Relaxed structures: In0.1875Ga0.8125As0.625Sb0.375/Al0.5Ga0.5As0.25Sb0.75 on Al0.5Ga0.5As0.25Sb0.75(001)

Each layer is strained to the substrate's lattice, and an alloy is one quasirandom cell.

Bulk In0.1875Ga0.8125As0.625Sb0.375, strained in its (001) plane (10 As, 13 Ga, 3 In and 6 Sb atoms), relaxed in r2SCAN+rVV10:
32
Lattice="8.5093 0 0 0 8.5093 0 0 0 11.5895" pbc="T T T"
Ga 4.232 4.352 0.8
In 4.239 8.403 0.807
In 0.007 0.001 0.925
Ga 0.015 4.264 0.885
As 2.169 4.284 2.204
As 6.334 4.284 2.202
As 2.164 8.484 2.394
As 6.339 8.485 2.398
Ga 2.238 2.174 3.563
Ga 6.25 2.176 3.609
Ga 2.151 6.335 3.646
Ga 6.353 6.333 3.685
As 4.211 2.145 5.042
Sb 0.019 2.222 4.976
As 0.03 6.276 4.951
As 4.219 6.366 5.04
Ga 4.165 4.263 6.389
Ga 4.171 8.502 6.402
Ga 0.107 4.366 6.478
In 0.099 8.394 6.491
As 2.167 4.289 7.864
Sb 6.362 4.292 7.861
As 2.259 8.481 7.981
Sb 6.272 8.475 7.992
Ga 2.161 2.172 9.235
Ga 2.246 6.338 9.336
Ga 6.376 2.177 9.387
Ga 6.249 6.328 9.499
Sb 0.043 2.206 10.834
Sb 0.024 6.311 10.836
Sb 4.231 2.221 10.859
As 4.212 6.274 10.861

A superlattice of the two layers (10 Al, 22 As, 33 Ga, 5 In and 26 Sb atoms), relaxed in r2SCAN:
96
Lattice="8.5093 0 0 0 8.5093 0 0 0 35.4304" pbc="T T T"
In 4.267 0.058 0.794
Ga 4.263 4.196 0.75
In 8.482 0.009 0.89
Ga 8.486 4.241 0.853
As 2.166 4.237 2.139
As 6.325 4.238 2.199
As 2.152 8.506 2.338
As 6.341 8.507 2.407
Ga 2.21 2.165 3.557
Ga 6.265 2.17 3.639
Ga 2.164 6.325 3.57
Ga 6.33 6.323 3.648
As 0.034 6.271 4.897
As 4.197 2.141 5.029
Sb 0.02 2.221 5.003
As 4.206 6.361 5.013
Ga 4.156 4.262 6.375
Ga 4.161 8.498 6.387
Ga 0.109 4.383 6.465
In 0.097 8.372 6.478
Sb 6.357 4.301 7.848
As 2.164 4.296 7.854
As 2.257 8.476 7.973
Sb 6.265 8.47 7.983
Ga 2.159 2.174 9.224
Ga 2.247 6.338 9.329
Ga 6.372 2.181 9.379
Ga 6.241 6.327 9.499
Sb 0.047 2.211 10.824
Sb 0.028 6.313 10.825
Sb 4.223 2.232 10.862
As 4.202 6.271 10.864
Ga 4.222 4.361 12.414
In 4.226 8.403 12.389
In 0.024 0.004 12.502
Ga 0.027 4.27 12.466
As 2.151 4.294 13.841
As 6.356 4.295 13.779
As 6.343 8.483 13.945
As 2.164 8.482 14.004
Ga 6.27 2.171 15.147
Ga 2.238 2.167 15.193
Ga 6.383 6.35 15.255
Ga 2.126 6.352 15.303
As 4.27 2.151 16.608
Sb 8.494 2.152 16.578
As 4.271 6.363 16.615
As 8.493 6.356 16.647
Ga 4.262 4.265 17.971
Al 8.49 8.424 18.03
Ga 4.278 8.502 17.956
Ga 8.5 4.323 18.066
Sb 2.16 0.012 19.527
Sb 2.156 4.253 19.544
Sb 6.353 0.005 19.603
Sb 6.351 4.254 19.569
Ga 2.148 6.388 21.049
Al 2.23 2.13 21.133
Ga 6.364 6.357 21.116
Ga 6.295 2.157 21.165
Sb 0.016 2.149 22.631
As 4.24 2.164 22.596
Sb 0.029 6.358 22.621
Sb 4.23 6.37 22.619
Al 4.25 0.122 24.004
Ga 4.183 4.176 24.099
Al 0.127 4.252 24.247
Al 0.003 8.508 24.157
Sb 2.186 0.012 25.637
Sb 6.323 0.012 25.638
As 2.206 4.233 25.636
Sb 6.341 4.238 25.634
Al 2.246 2.225 27.107
Al 2.254 6.275 27.084
Al 6.257 2.127 27.213
Ga 6.256 6.374 27.17
Sb 0.025 2.141 28.573
As 4.222 2.137 28.604
Sb 0.011 6.36 28.584
As 4.23 6.369 28.588
Ga 4.247 4.262 29.958
Ga 4.219 8.5 29.976
Al 0.022 0.016 30.132
Ga 8.506 4.231 30.128
Sb 6.324 0.027 31.601
Sb 2.172 4.231 31.582
Sb 6.328 4.233 31.568
Sb 2.174 0.021 31.659
Ga 2.132 6.346 33.118
Ga 6.365 6.361 33.085
Al 2.264 2.164 33.242
Ga 6.246 2.158 33.194
Sb 8.484 2.205 34.633
Sb 4.262 6.302 34.624
Sb 8.489 6.305 34.643
As 4.269 2.213 34.691
